Relaxed structures from a DFT study of the etch step (*N)2ZrF2 + H2O(g) → (*N)ZrF2(OH) + *NH (H2O breaking the Zr-N back bond; once the site has reacted with 1 HF; Zr in place of the reacting Si atom; the site also has a dative bond to *NH; the site also has a dative bond to *NH2) on β-Si3N4(0001) with 6.0 NH2 and 6.0 NH per nm²

They can include metastable forms, forms that only their symmetry keeps from distorting, and reference structures, such as a clean host or a free molecule. Many lattices were held, and may come from another functional. Learned potentials proposed many of the starting structures, and made any amorphous part.

A slab (2 F, 46 H, 68 N, 1 O, 44 Si and 1 Zr atoms), relaxed in r2SCAN+rVV10 with the first 60 atoms held:
162
Lattice="13.1581 0 0 -6.5791 11.3953 0 0 0 25" pbc="T T F"
H 10.907 0.976 6
H 6.859 1.361 6
H 1.971 1.461 6
H 4.328 4.775 6
H 0.28 5.159 6
H 8.55 5.26 6
H -2.251 8.573 6
H 6.859 8.958 6
H 1.971 9.058 6
H 4.546 1.866 6.36
H -0.657 2.727 6.36
H 9.269 3.005 6.359
H -2.033 5.664 6.36
H 5.922 6.525 6.36
H 2.689 6.803 6.359
H 4.546 9.463 6.36
H -0.657 10.323 6.36
H -3.89 10.602 6.359
N 8.772 0 7.197
Si 10.487 0.212 7.197
Si 7.731 1.379 7.197
Si 1.52 2.207 7.197
N -0.203 2.392 7.197
N 4.609 2.426 7.197
N 8.752 2.779 7.197
N 2.193 3.798 7.197
Si 3.908 4.011 7.197
Si 1.152 5.177 7.197
Si 8.099 6.006 7.197
N -1.97 6.225 7.197
N 6.376 6.191 7.197
N 2.173 6.577 7.197
N -4.386 7.597 7.197
Si -2.672 7.809 7.197
Si 7.731 8.975 7.197
Si 1.52 9.804 7.197
N -0.203 9.989 7.197
N 4.609 10.023 7.197
N -4.406 10.375 7.197
N 4.386 0 8.649
N 10.985 1.02 8.649
N 1.97 1.372 8.649
N 6.783 1.406 8.649
Si 5.059 1.591 8.649
Si -1.152 2.42 8.649
Si 9.251 3.586 8.649
N -2.193 3.799 8.649
N 4.406 4.818 8.649
N 0.203 5.205 8.649
N 8.549 5.171 8.649
Si -1.52 5.389 8.649
Si 5.427 6.218 8.649
Si 2.672 7.384 8.649
N 4.386 7.597 8.649
N -2.173 8.617 8.649
N 1.97 8.969 8.649
N 6.782 9.003 8.649
Si 5.059 9.188 8.649
Si -1.152 10.017 8.649
Si -3.908 11.183 8.649
N 8.776 0.013 10.138
Si 10.499 0.206 10.112
Si 7.732 1.399 10.107
Si 1.512 2.192 10.125
N -0.223 2.41 10.107
N 4.613 2.414 10.092
N 8.75 2.804 10.101
Si 3.91 4.001 10.11
Si 1.159 5.18 10.114
Si 8.075 6.002 10.1
N -1.946 6.223 10.091
N 6.352 6.185 10.097
N 2.178 6.59 10.098
N 8.769 7.582 10.128
Si -2.67 7.798 10.096
Si 7.739 8.968 10.096
Si 1.518 9.81 10.1
N -0.204 9.982 10.083
N 4.621 10.016 10.095
N -4.354 10.32 10.06
N 2.194 3.791 10.152
N 1.942 1.275 11.484
Si 5.057 1.571 11.539
Si -1.197 2.44 11.535
N -2.171 8.605 11.546
Si -1.141 9.987 11.539
Si -3.872 11.16 11.479
N 10.999 1.006 11.586
N 6.785 1.446 11.566
Si 9.228 3.631 11.554
N 10.943 3.83 11.616
N 4.402 4.792 11.578
N 0.226 5.194 11.584
N 8.517 5.199 11.566
Si -1.496 5.405 11.555
Si 5.407 6.203 11.562
Si 2.672 7.409 11.553
N 4.393 7.604 11.634
N 1.959 8.982 11.554
N 6.816 9.067 11.564
Si 5.089 9.19 11.553
N -2.163 11.367 11.6
N 4.401 2.382 12.895
N 8.748 2.745 12.938
N -2.041 6.269 12.923
N 6.429 6.279 12.927
N 2.185 6.544 12.941
N -0.154 10 12.93
N 4.571 10.049 12.93
Si 10.455 0.198 13.041
Si 7.718 1.38 13.023
N -0.29 2.499 13.039
Si 8.119 6.079 13.01
Si -2.674 7.849 13.018
Si 7.734 9.055 13.041
Si 1.539 9.802 13.024
N -4.383 10.46 12.982
Si 3.878 4.024 13.06
Si 1.168 5.174 13.066
N 8.748 0.01 13.166
N -4.383 7.676 13.168
H -0.36 3.447 13.442
N 2.191 3.825 13.356
Zr 1.81 1.715 13.526
H -2.444 5.637 13.616
H 2.932 6.53 13.635
H 6.074 6.953 13.606
H -3.595 10.315 13.623
H -0.542 10.63 13.629
H -0.886 1.986 13.702
H 9.461 2.799 13.66
H 4.25 9.414 13.659
H 4.564 1.881 13.764
N 6.73 1.364 14.438
N 4.501 4.833 14.433
N 0.095 5.143 14.411
N 8.677 5.245 14.42
N -2.232 8.748 14.419
N 2.098 8.996 14.436
N 6.746 8.976 14.45
N 10.933 0.972 14.508
H 5.467 5.121 14.466
H -0.591 5.877 14.506
H 8.308 4.316 14.576
H 1.786 8.056 14.629
H -1.254 8.909 14.61
H 6.247 2.203 14.734
H 6.219 9.817 14.65
F 0.56 0.763 14.778
H 11.824 0.736 14.94
F 3.103 1.413 15.035
H 7.1 0.874 15.24
H 10.218 1.126 15.203
H 2.235 3.865 15.339
H 4.102 4.627 15.341
H 0.469 4.84 15.303
H 8.636 5.791 15.272
H -2.745 8.524 15.261
H 7.286 8.73 15.272
H 2.168 9.554 15.275
O 2.184 3.823 16.316
H 2.435 2.906 16.489

A slab (2 F, 46 H, 68 N, 1 O, 44 Si and 1 Zr atoms), relaxed in r2SCAN+rVV10 with the first 60 atoms held:
162
Lattice="13.1581 0 0 -6.5791 11.3953 0 0 0 25" pbc="T T F"
H 10.907 0.976 6
H 6.859 1.361 6
H 1.971 1.461 6
H 4.328 4.775 6
H 0.28 5.159 6
H 8.55 5.26 6
H -2.251 8.573 6
H 6.859 8.958 6
H 1.971 9.058 6
H 4.546 1.866 6.36
H -0.657 2.727 6.36
H 9.269 3.005 6.359
H -2.033 5.664 6.36
H 5.922 6.525 6.36
H 2.689 6.803 6.359
H 4.546 9.463 6.36
H -0.657 10.323 6.36
H -3.89 10.602 6.359
N 8.772 0 7.197
Si 10.487 0.212 7.197
Si 7.731 1.379 7.197
Si 1.52 2.207 7.197
N -0.203 2.392 7.197
N 4.609 2.426 7.197
N 8.752 2.779 7.197
N 2.193 3.798 7.197
Si 3.908 4.011 7.197
Si 1.152 5.177 7.197
Si 8.099 6.006 7.197
N -1.97 6.225 7.197
N 6.376 6.191 7.197
N 2.173 6.577 7.197
N -4.386 7.597 7.197
Si -2.672 7.809 7.197
Si 7.731 8.975 7.197
Si 1.52 9.804 7.197
N -0.203 9.989 7.197
N 4.609 10.023 7.197
N -4.406 10.375 7.197
N 4.386 0 8.649
N 10.985 1.02 8.649
N 1.97 1.372 8.649
N 6.783 1.406 8.649
Si 5.059 1.591 8.649
Si -1.152 2.42 8.649
Si 9.251 3.586 8.649
N -2.193 3.799 8.649
N 4.406 4.818 8.649
N 0.203 5.205 8.649
N 8.549 5.171 8.649
Si -1.52 5.389 8.649
Si 5.427 6.218 8.649
Si 2.672 7.384 8.649
N 4.386 7.597 8.649
N -2.173 8.617 8.649
N 1.97 8.969 8.649
N 6.782 9.003 8.649
Si 5.059 9.188 8.649
Si -1.152 10.017 8.649
Si -3.908 11.183 8.649
N 8.774 0.014 10.14
Si 10.498 0.207 10.111
Si 7.732 1.401 10.107
Si 1.514 2.193 10.124
N -0.221 2.407 10.108
N 4.612 2.414 10.092
N 8.753 2.804 10.102
N 2.194 3.792 10.147
Si 3.91 4.002 10.107
Si 1.159 5.181 10.112
Si 8.078 6.003 10.099
N -1.948 6.221 10.092
N 6.355 6.186 10.096
N 2.177 6.591 10.098
N 8.769 7.583 10.123
Si -2.67 7.798 10.099
Si 7.739 8.967 10.095
Si 1.516 9.812 10.099
N -0.205 9.982 10.086
N 4.618 10.016 10.093
N -4.359 10.323 10.06
N 1.955 1.282 11.485
Si 5.054 1.567 11.537
Si -1.191 2.438 11.539
N -2.173 8.601 11.55
Si 5.086 9.188 11.55
Si -1.145 9.98 11.542
Si -3.876 11.156 11.482
N 11.002 1.005 11.586
N 6.782 1.447 11.568
Si 9.233 3.632 11.555
N -2.21 3.828 11.624
N 4.403 4.797 11.573
N 0.226 5.195 11.58
N 8.523 5.2 11.564
Si -1.496 5.408 11.556
Si 5.413 6.205 11.561
Si 2.673 7.411 11.552
N 4.394 7.603 11.634
N 1.961 8.985 11.553
N 6.811 9.062 11.558
N -2.166 11.364 11.608
N 4.393 2.385 12.894
N 8.744 2.749 12.939
N -2.022 6.274 12.928
N 6.428 6.26 12.933
N 2.182 6.553 12.943
N -0.151 10 12.929
N 4.563 10.043 12.93
Si 10.456 0.197 13.039
Si 7.719 1.383 13.023
N -0.272 2.485 13.039
Si 3.875 4.032 13.047
Si 8.124 6.076 13.011
Si -2.672 7.849 13.039
Si 7.727 9.04 13.036
Si 1.539 9.806 13.02
N -4.397 10.449 12.975
Si 1.17 5.179 13.054
N 8.749 0.013 13.169
N -4.384 7.672 13.152
N 2.192 3.832 13.317
Zr 1.862 1.764 13.516
H -0.356 3.425 13.453
H -2.406 5.646 13.634
H 2.933 6.532 13.633
H 6.087 6.946 13.609
H 4.195 9.403 13.635
H -3.623 10.327 13.633
H -0.549 10.612 13.637
H -0.856 1.953 13.699
H 9.437 2.833 13.677
H 4.596 1.899 13.764
N 6.73 1.37 14.441
N 4.474 4.838 14.438
N 0.113 5.137 14.419
N 8.687 5.256 14.426
N 6.727 8.93 14.434
N 2.106 9.002 14.435
N 10.953 0.956 14.508
H 5.443 5.115 14.495
H -0.556 5.883 14.55
N -2.231 8.673 14.46
H 8.287 4.351 14.632
H 1.786 8.062 14.622
H 6.097 9.705 14.593
H 6.27 2.218 14.745
H -1.282 8.922 14.681
F 0.627 0.793 14.823
H 11.834 0.694 14.943
F 3.168 1.377 15.016
H 7.101 0.872 15.238
H 10.244 1.141 15.201
H -2.908 8.937 15.167
H 4.088 4.537 15.323
H 0.551 4.86 15.287
H 8.72 5.836 15.255
H 7.272 8.754 15.272
H 2.147 9.562 15.275
H -4.979 10.812 15.732
H -3.582 11.091 16.142
O -4.225 10.368 16.157

A slab (2 F, 46 H, 68 N, 1 O, 44 Si and 1 Zr atoms), relaxed in r2SCAN+rVV10 with the first 60 atoms held:
162
Lattice="13.1581 0 0 -6.5791 11.3953 0 0 0 25" pbc="T T F"
H 10.907 0.976 6
H 6.859 1.361 6
H 1.971 1.461 6
H 4.328 4.775 6
H 0.28 5.159 6
H 8.55 5.26 6
H -2.251 8.573 6
H 6.859 8.958 6
H 1.971 9.058 6
H 4.546 1.866 6.36
H -0.657 2.727 6.36
H 9.269 3.005 6.359
H -2.033 5.664 6.36
H 5.922 6.525 6.36
H 2.689 6.803 6.359
H 4.546 9.463 6.36
H -0.657 10.323 6.36
H -3.89 10.602 6.359
N 8.772 0 7.197
Si 10.487 0.212 7.197
Si 7.731 1.379 7.197
Si 1.52 2.207 7.197
N -0.203 2.392 7.197
N 4.609 2.426 7.197
N 8.752 2.779 7.197
N 2.193 3.798 7.197
Si 3.908 4.011 7.197
Si 1.152 5.177 7.197
Si 8.099 6.006 7.197
N -1.97 6.225 7.197
N 6.376 6.191 7.197
N 2.173 6.577 7.197
N -4.386 7.597 7.197
Si -2.672 7.809 7.197
Si 7.731 8.975 7.197
Si 1.52 9.804 7.197
N -0.203 9.989 7.197
N 4.609 10.023 7.197
N -4.406 10.375 7.197
N 4.386 0 8.649
N 10.985 1.02 8.649
N 1.97 1.372 8.649
N 6.783 1.406 8.649
Si 5.059 1.591 8.649
Si -1.152 2.42 8.649
Si 9.251 3.586 8.649
N -2.193 3.799 8.649
N 4.406 4.818 8.649
N 0.203 5.205 8.649
N 8.549 5.171 8.649
Si -1.52 5.389 8.649
Si 5.427 6.218 8.649
Si 2.672 7.384 8.649
N 4.386 7.597 8.649
N -2.173 8.617 8.649
N 1.97 8.969 8.649
N 6.782 9.003 8.649
Si 5.059 9.188 8.649
Si -1.152 10.017 8.649
Si -3.908 11.183 8.649
N 8.772 0.006 10.12
Si 10.491 0.2 10.105
Si 7.736 1.394 10.1
Si 1.509 2.211 10.096
N -0.222 2.404 10.107
N 4.622 2.413 10.091
N 8.763 2.794 10.097
N 2.196 3.799 10.144
Si 3.92 3.997 10.111
Si 1.163 5.187 10.101
Si 8.082 6.005 10.1
N -1.957 6.208 10.097
N 6.359 6.188 10.094
N 2.178 6.594 10.098
N 8.773 7.591 10.129
Si -2.665 7.794 10.101
Si 7.741 8.982 10.1
Si 1.509 9.811 10.096
N -0.215 9.984 10.091
N 4.623 10.014 10.096
N -4.384 10.37 10.089
N 1.973 1.326 11.472
N 6.787 1.429 11.548
Si 2.674 7.421 11.549
N 1.96 8.987 11.547
Si -3.889 11.178 11.544
N 10.982 0.999 11.57
Si 5.066 1.579 11.553
Si -1.175 2.409 11.552
Si 9.24 3.605 11.558
N 4.412 4.794 11.568
N 0.219 5.203 11.562
N 8.54 5.181 11.554
Si -1.502 5.384 11.558
Si 5.413 6.2 11.558
N 4.393 7.601 11.638
N -2.159 8.587 11.557
N 6.809 9.035 11.562
Si 5.088 9.186 11.555
Si -1.15 9.991 11.555
N -2.175 11.376 11.646
N -2.191 3.797 11.665
H 2.174 1.967 12.244
N 4.52 2.426 12.928
N 8.737 2.728 12.936
N 6.435 6.24 12.921
N -0.158 9.987 12.942
N 4.582 10.055 12.938
Si 10.445 0.201 13.031
H 0.185 1.39 13.04
Si 7.703 1.364 13.012
Si 1.2 5.184 12.988
Si 8.118 6.026 13.01
N -2.028 6.226 12.951
N 2.166 6.588 12.951
Si -2.664 7.816 13.024
Si 7.733 8.974 13.032
Si 1.535 9.799 13.018
N -4.381 10.351 12.976
N 8.743 0.001 13.14
N -0.269 2.308 13.062
Si 3.903 4.025 13.055
N -4.371 7.612 13.174
N 2.224 3.874 13.294
H 4.095 1.794 13.605
H 9.464 2.735 13.647
H -2.556 5.606 13.573
H 2.956 6.491 13.595
H 6.07 6.871 13.633
H 4.199 9.42 13.64
H -3.571 10.191 13.586
H -0.499 10.671 13.62
H -1.045 2.241 13.733
H 1.956 0.332 14.189
N 6.708 1.286 14.414
N 4.438 4.911 14.432
N 8.687 5.192 14.415
H -0.757 5.305 14.368
N -2.234 8.73 14.42
N 6.736 8.898 14.436
N 2.131 9.013 14.43
N 10.796 1.006 14.515
N 0.226 5.068 14.462
H 6.021 2.01 14.571
H 8.338 4.255 14.568
H 5.425 5.066 14.577
H 1.864 8.057 14.608
H -1.256 8.935 14.572
H 6.085 9.656 14.587
O 1.978 1.154 14.723
Zr 1.232 2.933 14.94
H 11.666 1.042 15.03
H 10.029 1.026 15.172
H 0.597 5.66 15.202
H 7.152 0.994 15.274
H 3.959 4.673 15.294
H 8.649 5.735 15.268
H -2.691 8.443 15.276
H 7.246 8.697 15.287
H 2.145 9.571 15.272
F -0.448 2.564 15.927
F 2.313 3.783 16.33

A slab (2 F, 46 H, 68 N, 1 O, 44 Si and 1 Zr atoms), relaxed in r2SCAN+rVV10 with the first 60 atoms held:
162
Lattice="13.1581 0 0 -6.5791 11.3953 0 0 0 25" pbc="T T F"
H 10.907 0.976 6
H 6.859 1.361 6
H 1.971 1.461 6
H 4.328 4.775 6
H 0.28 5.159 6
H 8.55 5.26 6
H -2.251 8.573 6
H 6.859 8.958 6
H 1.971 9.058 6
H 4.546 1.866 6.36
H -0.657 2.727 6.36
H 9.269 3.005 6.359
H -2.033 5.664 6.36
H 5.922 6.525 6.36
H 2.689 6.803 6.359
H 4.546 9.463 6.36
H -0.657 10.323 6.36
H -3.89 10.602 6.359
N 8.772 0 7.197
Si 10.487 0.212 7.197
Si 7.731 1.379 7.197
Si 1.52 2.207 7.197
N -0.203 2.392 7.197
N 4.609 2.426 7.197
N 8.752 2.779 7.197
N 2.193 3.798 7.197
Si 3.908 4.011 7.197
Si 1.152 5.177 7.197
Si 8.099 6.006 7.197
N -1.97 6.225 7.197
N 6.376 6.191 7.197
N 2.173 6.577 7.197
N -4.386 7.597 7.197
Si -2.672 7.809 7.197
Si 7.731 8.975 7.197
Si 1.52 9.804 7.197
N -0.203 9.989 7.197
N 4.609 10.023 7.197
N -4.406 10.375 7.197
N 4.386 0 8.649
N 10.985 1.02 8.649
N 1.97 1.372 8.649
N 6.783 1.406 8.649
Si 5.059 1.591 8.649
Si -1.152 2.42 8.649
Si 9.251 3.586 8.649
N -2.193 3.799 8.649
N 4.406 4.818 8.649
N 0.203 5.205 8.649
N 8.549 5.171 8.649
Si -1.52 5.389 8.649
Si 5.427 6.218 8.649
Si 2.672 7.384 8.649
N 4.386 7.597 8.649
N -2.173 8.617 8.649
N 1.97 8.969 8.649
N 6.782 9.003 8.649
Si 5.059 9.188 8.649
Si -1.152 10.017 8.649
Si -3.908 11.183 8.649
N 8.777 0.004 10.107
Si 10.494 0.199 10.101
Si 7.738 1.385 10.1
Si 1.515 2.218 10.09
N -0.218 2.405 10.109
N 4.621 2.421 10.094
N 8.765 2.791 10.103
N 2.194 3.805 10.13
Si 3.916 4.005 10.104
Si 1.16 5.188 10.098
Si 8.085 6.003 10.098
N -1.955 6.21 10.105
N 6.362 6.185 10.093
N 2.172 6.594 10.097
N 8.775 7.587 10.118
Si -2.666 7.801 10.105
Si 7.738 8.974 10.098
Si 1.516 9.808 10.094
N -0.209 9.987 10.095
N 4.626 10.014 10.096
N -4.394 10.369 10.094
N 2.015 1.355 11.461
Si 5.066 1.576 11.546
N 1.99 8.989 11.535
N 6.799 8.988 11.547
Si -3.894 11.182 11.547
N 10.987 1.002 11.566
N 6.79 1.395 11.551
Si -1.163 2.406 11.558
Si 9.241 3.595 11.57
N 4.389 4.82 11.551
N 0.216 5.191 11.562
N 8.544 5.173 11.553
Si -1.503 5.393 11.572
Si 5.411 6.204 11.552
Si 2.671 7.414 11.55
N 4.389 7.598 11.646
N -2.18 8.609 11.563
Si 5.088 9.178 11.551
Si -1.151 10.008 11.558
N -2.182 11.382 11.607
N -2.185 3.795 11.699
H 2.213 2.003 12.225
N 4.588 2.44 12.945
N 6.426 6.213 12.925
N -0.156 9.993 12.943
N 4.612 10.054 12.943
Si 10.453 0.189 13.016
H 0.21 1.312 12.977
Si 7.722 1.333 13.005
N 8.727 2.723 12.958
Si 3.931 4.025 13.038
Si 1.207 5.159 12.978
Si 8.113 6.029 12.998
N -2.014 6.252 12.972
N 2.146 6.584 12.956
Si -2.691 7.833 13.023
Si 7.719 8.985 13.023
Si 1.528 9.786 13.005
N -4.446 10.371 12.952
N -0.225 2.24 13.061
N -4.394 7.616 13.127
N 2.179 11.37 13.08
N 2.25 3.855 13.236
H 9.49 2.681 13.633
H -2.561 5.633 13.581
H 2.932 6.5 13.605
H 6.066 6.856 13.629
H 4.23 9.422 13.648
H -0.994 2.146 13.736
H 5.263 2.215 13.692
H -0.7 9.64 13.741
H -4.328 10.947 13.787
H 3.366 1.517 14.065
H -0.75 5.229 14.343
N 6.764 1.431 14.445
N 4.443 4.888 14.436
N 0.227 4.975 14.45
N 8.711 5.218 14.407
N 6.754 8.892 14.448
N 2.102 9.013 14.432
N 10.762 1.021 14.5
N -2.122 8.632 14.458
O 2.587 1.344 14.647
H 8.406 4.266 14.553
H 5.423 5.07 14.594
H 1.829 8.059 14.616
H 6.114 9.648 14.647
H 6.426 0.574 14.86
Zr 1.335 2.848 14.876
H -2.759 9.287 14.894
H 11.621 1.011 15.041
H 9.977 0.978 15.137
H 7.022 2.104 15.152
H 0.597 5.532 15.217
H -1.721 8.02 15.157
H 3.947 4.66 15.291
H 8.656 5.76 15.26
H 7.265 8.623 15.279
H 2.093 9.581 15.269
F -0.149 1.964 15.867
F 2.152 3.905 16.307

A slab (2 F, 46 H, 68 N, 1 O, 44 Si and 1 Zr atoms), relaxed in r2SCAN+rVV10 with the first 60 atoms held:
162
Lattice="13.1581 0 0 -6.5791 11.3953 0 0 0 25" pbc="T T F"
H 10.907 0.976 6
H 6.859 1.361 6
H 1.971 1.461 6
H 4.328 4.775 6
H 0.28 5.159 6
H 8.55 5.26 6
H -2.251 8.573 6
H 6.859 8.958 6
H 1.971 9.058 6
H 4.546 1.866 6.36
H -0.657 2.727 6.36
H 9.269 3.005 6.359
H -2.033 5.664 6.36
H 5.922 6.525 6.36
H 2.689 6.803 6.359
H 4.546 9.463 6.36
H -0.657 10.323 6.36
H -3.89 10.602 6.359
N 8.772 0 7.197
Si 10.487 0.212 7.197
Si 7.731 1.379 7.197
Si 1.52 2.207 7.197
N -0.203 2.392 7.197
N 4.609 2.426 7.197
N 8.752 2.779 7.197
N 2.193 3.798 7.197
Si 3.908 4.011 7.197
Si 1.152 5.177 7.197
Si 8.099 6.006 7.197
N -1.97 6.225 7.197
N 6.376 6.191 7.197
N 2.173 6.577 7.197
N -4.386 7.597 7.197
Si -2.672 7.809 7.197
Si 7.731 8.975 7.197
Si 1.52 9.804 7.197
N -0.203 9.989 7.197
N 4.609 10.023 7.197
N -4.406 10.375 7.197
N 4.386 0 8.649
N 10.985 1.02 8.649
N 1.97 1.372 8.649
N 6.783 1.406 8.649
Si 5.059 1.591 8.649
Si -1.152 2.42 8.649
Si 9.251 3.586 8.649
N -2.193 3.799 8.649
N 4.406 4.818 8.649
N 0.203 5.205 8.649
N 8.549 5.171 8.649
Si -1.52 5.389 8.649
Si 5.427 6.218 8.649
Si 2.672 7.384 8.649
N 4.386 7.597 8.649
N -2.173 8.617 8.649
N 1.97 8.969 8.649
N 6.782 9.003 8.649
Si 5.059 9.188 8.649
Si -1.152 10.017 8.649
Si -3.908 11.183 8.649
N 8.774 0.013 10.12
Si 10.495 0.205 10.106
Si 7.738 1.399 10.103
Si 1.505 2.209 10.089
N -0.219 2.403 10.091
N 4.639 2.419 10.097
N 8.761 2.799 10.099
N 2.201 3.798 10.15
Si 3.92 3.994 10.099
Si 1.162 5.178 10.098
Si 8.085 6 10.105
N -1.949 6.212 10.1
N 6.356 6.187 10.099
N 2.171 6.595 10.105
N 8.772 7.587 10.129
Si -2.666 7.795 10.103
Si 7.739 8.977 10.101
Si 1.512 9.822 10.094
N -0.214 9.981 10.093
N 4.619 10.011 10.097
N -4.384 10.364 10.088
N 2.05 1.337 11.433
Si 2.656 7.436 11.548
N 1.978 9.012 11.545
Si -3.885 11.166 11.545
N 10.985 1.005 11.562
N 6.793 1.418 11.557
Si 5.074 1.565 11.55
Si -1.155 2.399 11.566
Si 9.251 3.6 11.566
N 4.396 4.813 11.557
N 0.221 5.161 11.557
N 8.54 5.176 11.559
Si -1.505 5.382 11.562
Si 5.417 6.216 11.563
N -2.17 8.594 11.557
N 6.798 9.015 11.558
Si 5.079 9.197 11.565
Si -1.145 9.982 11.561
N -2.181 3.795 11.66
N 4.379 7.603 11.669
N -2.168 11.367 11.664
H 2.22 1.937 12.234
N 4.532 2.435 12.926
N 8.738 2.731 12.944
N 6.423 6.219 12.94
N -1.988 6.259 12.946
N 2.056 6.64 12.945
N -0.148 9.97 12.948
N 4.576 10.075 12.944
Si 10.466 0.247 13.037
H 0.165 1.277 13.035
Si 7.713 1.365 13.025
N -0.196 2.229 12.979
Si 3.898 4.01 12.998
Si 1.151 5.203 13.005
Si 8.122 6.015 13.02
Si -2.675 7.826 13.029
Si 7.728 8.978 13.028
Si 1.547 9.811 13.022
N -4.438 10.373 12.959
H 0.637 2.808 13.055
N 8.765 0.004 13.173
N -4.383 7.608 13.173
N 2.224 3.923 13.361
H 9.5 2.658 13.623
H -2.388 5.635 13.648
H 6.107 6.908 13.625
H -0.496 10.645 13.63
H 4.184 1.824 13.661
H 2.641 6.848 13.747
H 4.225 9.437 13.656
H -3.731 10.383 13.693
N 10.855 1.157 14.439
N 6.711 1.258 14.424
N 8.695 5.189 14.424
N -2.249 8.723 14.437
N 6.721 8.877 14.433
H 11.745 1.629 14.548
N 4.402 4.695 14.548
N 0.288 5.101 14.534
N 2.109 9.017 14.462
H 6.004 1.949 14.624
H 8.404 4.23 14.556
H -0.382 4.334 14.586
H 4.383 5.708 14.617
H -1.276 8.933 14.604
H 6.114 9.668 14.606
H 1.611 8.204 14.797
H 5.328 4.414 14.857
H -0.183 5.94 14.853
H 2.253 9.66 15.231
H 7.169 0.946 15.269
H 10.412 0.906 15.31
H 8.634 5.718 15.284
H -2.725 8.449 15.286
H 7.236 8.643 15.273
Zr 2.229 3.924 15.52
F 3.421 2.387 15.826
O 0.728 2.887 16.299
F 2.487 5.556 16.55
H 0.814 2.015 16.691

A slab (2 F, 46 H, 68 N, 1 O, 44 Si and 1 Zr atoms), relaxed in r2SCAN+rVV10 with the first 60 atoms held:
162
Lattice="13.1581 0 0 -6.5791 11.3953 0 0 0 25" pbc="T T F"
H 10.907 0.976 6
H 6.859 1.361 6
H 1.971 1.461 6
H 4.328 4.775 6
H 0.28 5.159 6
H 8.55 5.26 6
H -2.251 8.573 6
H 6.859 8.958 6
H 1.971 9.058 6
H 4.546 1.866 6.36
H -0.657 2.727 6.36
H 9.269 3.005 6.359
H -2.033 5.664 6.36
H 5.922 6.525 6.36
H 2.689 6.803 6.359
H 4.546 9.463 6.36
H -0.657 10.323 6.36
H -3.89 10.602 6.359
N 8.772 0 7.197
Si 10.487 0.212 7.197
Si 7.731 1.379 7.197
Si 1.52 2.207 7.197
N -0.203 2.392 7.197
N 4.609 2.426 7.197
N 8.752 2.779 7.197
N 2.193 3.798 7.197
Si 3.908 4.011 7.197
Si 1.152 5.177 7.197
Si 8.099 6.006 7.197
N -1.97 6.225 7.197
N 6.376 6.191 7.197
N 2.173 6.577 7.197
N -4.386 7.597 7.197
Si -2.672 7.809 7.197
Si 7.731 8.975 7.197
Si 1.52 9.804 7.197
N -0.203 9.989 7.197
N 4.609 10.023 7.197
N -4.406 10.375 7.197
N 4.386 0 8.649
N 10.985 1.02 8.649
N 1.97 1.372 8.649
N 6.783 1.406 8.649
Si 5.059 1.591 8.649
Si -1.152 2.42 8.649
Si 9.251 3.586 8.649
N -2.193 3.799 8.649
N 4.406 4.818 8.649
N 0.203 5.205 8.649
N 8.549 5.171 8.649
Si -1.52 5.389 8.649
Si 5.427 6.218 8.649
Si 2.672 7.384 8.649
N 4.386 7.597 8.649
N -2.173 8.617 8.649
N 1.97 8.969 8.649
N 6.782 9.003 8.649
Si 5.059 9.188 8.649
Si -1.152 10.017 8.649
Si -3.908 11.183 8.649
N 8.774 0.013 10.12
Si 10.494 0.204 10.105
Si 7.738 1.399 10.103
Si 1.505 2.209 10.089
N -0.219 2.402 10.091
N 4.639 2.42 10.096
N 8.763 2.798 10.099
N 2.2 3.798 10.148
Si 3.92 3.994 10.099
Si 1.163 5.179 10.097
Si 8.085 6 10.105
N -1.949 6.212 10.099
N 6.356 6.185 10.099
N 2.171 6.595 10.105
N 8.772 7.587 10.129
Si -2.666 7.796 10.103
Si 7.739 8.977 10.101
Si 1.511 9.822 10.094
N -0.214 9.981 10.093
N 4.619 10.011 10.097
N -4.385 10.364 10.088
N 2.051 1.338 11.432
Si 2.658 7.435 11.547
N 1.978 9.011 11.545
Si -3.885 11.167 11.545
N 10.984 1.005 11.562
N 6.794 1.417 11.557
Si 5.075 1.567 11.551
Si -1.155 2.398 11.565
Si 9.253 3.6 11.566
N 4.391 4.814 11.558
N 0.222 5.162 11.556
N 8.541 5.176 11.559
Si -1.504 5.383 11.561
Si 5.416 6.213 11.564
N -2.17 8.595 11.556
N 6.798 9.012 11.557
Si 5.08 9.195 11.564
Si -1.147 9.983 11.561
N -2.18 3.796 11.662
N 4.38 7.603 11.669
N -2.168 11.369 11.664
H 2.23 1.941 12.231
N 4.536 2.438 12.925
N 8.741 2.729 12.944
N 6.424 6.216 12.941
N -1.99 6.259 12.945
N 2.062 6.636 12.944
N -0.148 9.97 12.948
N 4.577 10.074 12.943
Si 10.465 0.244 13.034
H 0.17 1.278 13.031
Si 7.713 1.364 13.025
N -0.193 2.23 12.979
H 0.644 2.806 13.032
Si 3.894 4.01 13.003
Si 1.157 5.2 13.001
Si 8.123 6.015 13.019
Si -2.675 7.829 13.029
Si 7.727 8.978 13.028
Si 1.546 9.81 13.021
N -4.443 10.374 12.957
N 8.765 0.003 13.173
N -4.383 7.608 13.173
N 2.217 3.91 13.355
H 9.5 2.658 13.627
H -2.398 5.637 13.643
H 6.103 6.899 13.629
H -0.496 10.646 13.63
H 4.189 1.831 13.663
H 2.642 6.851 13.747
H 4.237 9.435 13.66
H -3.75 10.405 13.703
N 10.855 1.156 14.442
N 6.712 1.259 14.424
N 8.698 5.187 14.424
N -2.25 8.722 14.437
N 6.722 8.878 14.435
H 11.773 1.573 14.546
H 8.398 4.229 14.547
H -0.422 4.351 14.514
N 4.388 4.702 14.55
N 0.276 5.095 14.521
N 2.106 9.013 14.462
H 5.998 1.944 14.62
H 4.339 5.713 14.624
H -1.279 8.94 14.61
H 6.131 9.679 14.616
H -0.193 5.941 14.828
H 1.596 8.205 14.792
H 5.323 4.447 14.852
H 2.241 9.657 15.232
H 10.464 0.824 15.312
H 7.169 0.949 15.271
H 8.61 5.715 15.283
H -2.74 8.472 15.284
H 7.243 8.64 15.271
Zr 2.192 3.84 15.519
F 3.412 2.313 15.683
O 0.724 2.863 16.382
F 2.474 5.438 16.587
H -0.102 3.001 16.845
